Relaxed structures: Fm-3m Co(100) on Fm-3m Co2MnGa(100)

5 cells of Co(100) on 2 of Co2MnGa(100), with [031] along [001]; the film is strained by +2.2% and +2.2% in the plane and −2.4% along its normal. The learned potential PET-MAD placed the film on the substrate, for up to three pairs of terminations. DFT then relaxed up to 6 Å on each side of the interface, with the rest of the substrate held and the rest of the film rigid, and the same atoms of each slab alone.

The interface (Co55Ga10Mn10), relaxed in r2SCAN+rVV10:
75
Lattice="4.0022 4.0022 0 -4.0022 4.0022 0 0 0 38.4" pbc="T T F"
Co 0 2.001 6.729
Co -2.001 4.002 6.729
Co 2.001 4.002 6.729
Co 0 6.003 6.729
Mn 0 0 8.144
Ga -2.001 2.001 8.144
Ga 2.001 2.001 8.144
Mn 0 4.002 8.144
Co 0 2.001 9.559
Co -2.001 4.002 9.559
Co 2.001 4.002 9.559
Co 0 6.003 9.559
Ga 0 0 10.974
Mn -2.001 2.001 10.974
Mn 2.001 2.001 10.974
Ga 0 4.002 10.974
Co 0 2.001 12.389
Co -2.001 4.002 12.389
Co 2.001 4.002 12.389
Co 0 6.003 12.389
Mn 0 0 13.804
Ga -2.001 2.001 13.804
Ga 2.001 2.001 13.804
Mn 0 4.002 13.804
Co -0.002 2.001 15.22
Co -2.001 4.004 15.22
Co 2.001 4.001 15.22
Co 0.002 6.003 15.22
Ga 0 0 16.639
Mn -2.001 2.001 16.64
Mn 2.001 2.001 16.64
Ga 0 4.002 16.637
Co 0.024 2.01 18.064
Co -1.992 3.978 18.064
Co 1.992 4.026 18.064
Co -0.024 5.994 18.064
Ga -2.001 2.001 19.418
Ga 2.001 2.001 19.418
Mn 0 0 19.498
Mn -0.001 4.002 19.58
Co 0.7 2.304 21.462
Co -1.7 3.3 21.462
Co 1.696 4.705 21.463
Co -0.705 5.7 21.463
Co 3.999 4.002 21.815
Co -0.002 4.002 23.143
Co -0.842 1.658 23.232
Co 2.342 3.163 23.232
Co -2.347 4.842 23.232
Co 0.838 6.347 23.232
Co 0.776 2.403 24.909
Co -1.601 3.224 24.909
Co 4 4.003 24.871
Co 1.597 4.781 24.909
Co -0.78 5.601 24.909
Co -0.803 1.601 26.598
Co 2.399 3.202 26.598
Co -0.002 4.003 26.598
Co -2.404 4.803 26.598
Co 0.798 6.404 26.598
Co 0.798 2.402 28.307
Co -1.603 3.202 28.307
Co 4 4.003 28.307
Co 1.599 4.803 28.307
Co -0.803 5.603 28.307
Co -0.803 1.601 30.015
Co 2.399 3.202 30.015
Co -0.002 4.003 30.015
Co -2.404 4.803 30.015
Co 0.798 6.404 30.015
Co 0.798 2.402 31.724
Co -1.603 3.202 31.724
Co 4 4.003 31.724
Co 1.599 4.803 31.724
Co -0.803 5.603 31.724

The strained slab of Fm-3m Co(100) alone (Co35), relaxed in r2SCAN+rVV10:
35
Lattice="4.0022 4.0022 0 -4.0022 4.0022 0 0 0 24" pbc="T T F"
Co 0.797 2.401 6.934
Co -1.604 3.201 6.934
Co 3.999 4.001 6.934
Co 1.598 4.802 6.934
Co -0.804 5.602 6.934
Co -0.804 1.6 8.589
Co 2.398 3.201 8.589
Co -0.003 4.001 8.589
Co -2.405 4.802 8.589
Co 0.797 6.403 8.589
Co 0.797 2.401 10.298
Co -1.604 3.201 10.298
Co 3.999 4.001 10.298
Co 1.598 4.802 10.298
Co -0.804 5.602 10.298
Co -0.804 1.6 12
Co 2.398 3.201 12
Co -0.003 4.001 12
Co -2.405 4.802 12
Co 0.797 6.403 12
Co 0.797 2.401 13.709
Co -1.604 3.201 13.709
Co 3.999 4.001 13.709
Co 1.598 4.802 13.709
Co -0.804 5.602 13.709
Co -0.804 1.6 15.417
Co 2.398 3.201 15.417
Co -0.003 4.001 15.417
Co -2.405 4.802 15.417
Co 0.797 6.403 15.417
Co 0.797 2.401 17.126
Co -1.604 3.201 17.126
Co 3.999 4.001 17.126
Co 1.598 4.802 17.126
Co -0.804 5.602 17.126

The interface (Co55Ga10Mn10), relaxed in r2SCAN+rVV10:
75
Lattice="4.0022 4.0022 0 -4.0022 4.0022 0 0 0 38.4" pbc="T T F"
Ga 0 0 6.707
Mn -2.001 2.001 6.707
Mn 2.001 2.001 6.707
Ga 0 4.002 6.707
Co 0 2.001 8.122
Co -2.001 4.002 8.122
Co 2.001 4.002 8.122
Co 0 6.003 8.122
Mn 0 0 9.537
Ga -2.001 2.001 9.537
Ga 2.001 2.001 9.537
Mn 0 4.002 9.537
Co 0 2.001 10.952
Co -2.001 4.002 10.952
Co 2.001 4.002 10.952
Co 0 6.003 10.952
Ga 0 0 12.367
Mn -2.001 2.001 12.367
Mn 2.001 2.001 12.367
Ga 0 4.002 12.367
Co 0 2.001 13.782
Co -2.001 4.002 13.782
Co 2.001 4.002 13.782
Co 0 6.003 13.782
Mn 0.001 0 15.19
Ga -2 2 15.195
Mn -0.001 4.001 15.19
Ga -2.001 6.002 15.218
Co -0.023 1.977 16.627
Co -1.977 3.973 16.627
Co 1.976 4.023 16.625
Co 0.025 6.028 16.625
Ga 0.001 4.011 17.899
Ga 3.999 3.999 17.899
Mn -2.002 5.998 18.05
Mn 2.005 5.998 18.324
Co 0.254 1.344 19.834
Co 1.365 3.738 19.828
Co -1.361 4.232 19.832
Co -0.239 6.613 19.818
Co -1.995 5.987 21.422
Co -0.407 2.813 21.507
Co -2.829 3.568 21.504
Co 2.836 4.393 21.504
Co 0.414 5.156 21.509
Co 0.422 1.188 23.175
Co 1.211 3.566 23.176
Co -1.204 4.402 23.177
Co 2.005 5.984 23.16
Co -0.414 6.781 23.179
Co -0.404 2.789 24.867
Co -2.803 3.576 24.867
Co 2.811 4.392 24.868
Co 0.412 5.179 24.867
Co -1.998 5.985 24.878
Co 0.404 1.182 26.562
Co 1.205 3.583 26.562
Co -1.197 4.384 26.562
Co 2.005 5.985 26.562
Co -0.396 6.785 26.562
Co -0.396 2.783 28.271
Co -2.798 3.583 28.271
Co 2.805 4.384 28.271
Co 0.404 5.184 28.271
Co -1.997 5.985 28.271
Co 0.404 1.182 29.98
Co 1.205 3.583 29.98
Co -1.197 4.384 29.98
Co 2.005 5.985 29.98
Co -0.396 6.785 29.98
Co -0.396 2.783 31.688
Co -2.798 3.583 31.688
Co 2.805 4.384 31.688
Co 0.404 5.184 31.688
Co -1.997 5.985 31.688
